Relaxed crystal structures

Cs2Li3GaO4 (Ibam), relaxed in PBE:
{"group": "Ibam", "cell": {"a": 5.08, "b": 10.106, "c": 12.026}, "sites": [["Cs", "8j", 0.2399, 0.3727, 0], ["Ga", "4a", 0, 0, 0.25], ["Li", "4b", 0.5, 0, 0.25], ["Li", "8g", 0, 0.2593, 0.25], ["O", "16k", 0.2332, 0.118, 0.1765]]}

CsLi5O3 (Pmma), relaxed in PBE:
{"group": "Pmma", "cell": {"a": 8.773, "b": 3.551, "c": 7.837}, "sites": [["Cs", "2e", 0.25, 0, 0.61], ["O", "2e", 0.25, 0, 1.0056], ["O", "4j", 0.0346, 0.5, 0.2084], ["Li", "2f", 0.25, 0.5, 0.1997], ["Li", "4i", 0.0713, 0, 0.1636], ["Li", "4j", 0.8789, 0.5, 0.0478]]}

KLi5O3 (Pmma), relaxed in PBE:
{"group": "Pmma", "cell": {"a": 8.525, "b": 3.502, "c": 7.938}, "sites": [["K", "2e", 0.25, 0, 0.664], ["O", "2e", 0.25, 0, 1.0192], ["O", "4j", 0.0219, 0.5, 0.2098], ["Li", "2f", 0.25, 0.5, 0.2159], ["Li", "4i", 0.0654, 0, 0.1693], ["Li", "4j", 0.877, 0.5, 0.0347]]}

CsLi4GaO4 (C2221), relaxed in PBE:
{"group": "C222_1", "cell": {"a": 20.926, "b": 4.95, "c": 4.951}, "sites": [["Cs", "4b", 0, 0.747, 0.25], ["Ga", "4a", 0.151, 0, 0], ["Li", "4a", 0.6358, 0, 0], ["Li", "4a", 0.8641, 0, 0], ["Li", "4a", 0.3427, 0, 0], ["Li", "4a", 0.75, 0, 0], ["O", "8c", 0.1018, 0.2308, 0.2312], ["O", "8c", 0.1907, 0.2399, 0.7604]]}

CsLi4F5 (C2/m), relaxed in PBE:
{"group": "C2/m", "cell": {"a": 5.367, "b": 9.579, "c": 5.681, "beta": 110.65}, "sites": [["Cs", "2a", 0, 0, 0], ["F", "4g", 0, 0.3422, 0], ["F", "2d", 0, 0.5, 0.5], ["F", "4h", 0, 0.1977, 0.5], ["Li", "8j", 0.1248, 0.3438, 0.3352]]}

CsLi3F4 (P-62c), relaxed in PBE:
{"group": "P-62c", "cell": {"a": 5.322, "c": 10.478}, "sites": [["Cs", "2c", "1/3", "2/3", 0.25], ["F", "2d", "2/3", "1/3", 0.25], ["F", "6g", 0.3383, 0, 0], ["Li", "2a", 0, 0, 0], ["Li", "4f", "2/3", "1/3", 0.0708]]}

CsLi4F5 (P-42m), relaxed in PBE:
{"group": "P-42m", "cell": {"a": 4.565, "c": 7.313}, "sites": [["Cs", "1a", 0, 0, 0], ["Li", "2f", 0.5, 0, 0.5], ["Li", "2h", 0.5, 0.5, 0.245], ["F", "1d", 0.5, 0.5, 0], ["F", "4n", 0.2579, 0.2579, 0.3581]]}

CsLi5S3 (P4/nmm), relaxed in PBE:
{"group": "P4/nmm", "origin": 2, "cell": {"a": 4.131, "c": 20.859}, "sites": [["Li", "2a", 0.75, 0.25, 0], ["Li", "4f", 0.75, 0.25, 0.1355], ["Li", "4f", 0.75, 0.25, 0.2704], ["S", "2c", 0.25, 0.25, 0.0677], ["S", "2c", 0.25, 0.25, 0.7969], ["S", "2c", 0.25, 0.25, 0.3368], ["Cs", "2c", 0.25, 0.25, 0.5856]]}

CsLi5S3 (C2/m), relaxed in PBE:
{"group": "C2/m", "cell": {"a": 14.097, "b": 4.095, "c": 14.256, "beta": 114.42}, "sites": [["Cs", "4i", 0.1051, 0.5, 0.1455], ["S", "4i", 0.119, 0, 0.9432], ["S", "4i", 0.3481, 0, 0.2979], ["S", "4i", 0.1136, 0, 0.4406], ["Li", "4i", 0.3015, 0, 0.0623], ["Li", "4i", 0.1193, 0, 0.783], ["Li", "4i", 0.2886, 0, 0.4435], ["Li", "4i", 0.5312, 0, 0.3755], ["Li", "4i", 0.4128, 0.5, 0.4054]]}

KLi5S3 (C2/m), relaxed in PBE:
{"group": "C2/m", "cell": {"a": 13.634, "b": 4.041, "c": 14.264, "beta": 117.81}, "sites": [["K", "4i", 0.1048, 0.5, 0.1283], ["S", "4i", 0.1075, 0, 0.9382], ["S", "4i", 0.3313, 0, 0.2851], ["S", "4i", 0.1095, 0, 0.4417], ["Li", "4i", 0.3038, 0, 0.0674], ["Li", "4i", 0.1146, 0, 0.7819], ["Li", "4i", 0.2846, 0, 0.4388], ["Li", "4i", 0.5262, 0, 0.3659], ["Li", "4i", 0.4068, 0.5, 0.4006]]}

CsLi5Se3 (P4/nmm), relaxed in PBE:
{"group": "P4/nmm", "origin": 2, "cell": {"a": 4.36, "c": 20.938}, "sites": [["Li", "2a", 0.75, 0.25, 0], ["Li", "4f", 0.75, 0.25, 0.1415], ["Li", "4f", 0.75, 0.25, 0.2825], ["Se", "2c", 0.25, 0.25, 0.0708], ["Se", "2c", 0.25, 0.25, 0.7878], ["Se", "2c", 0.25, 0.25, 0.3524], ["Cs", "2c", 0.25, 0.25, 0.572]]}
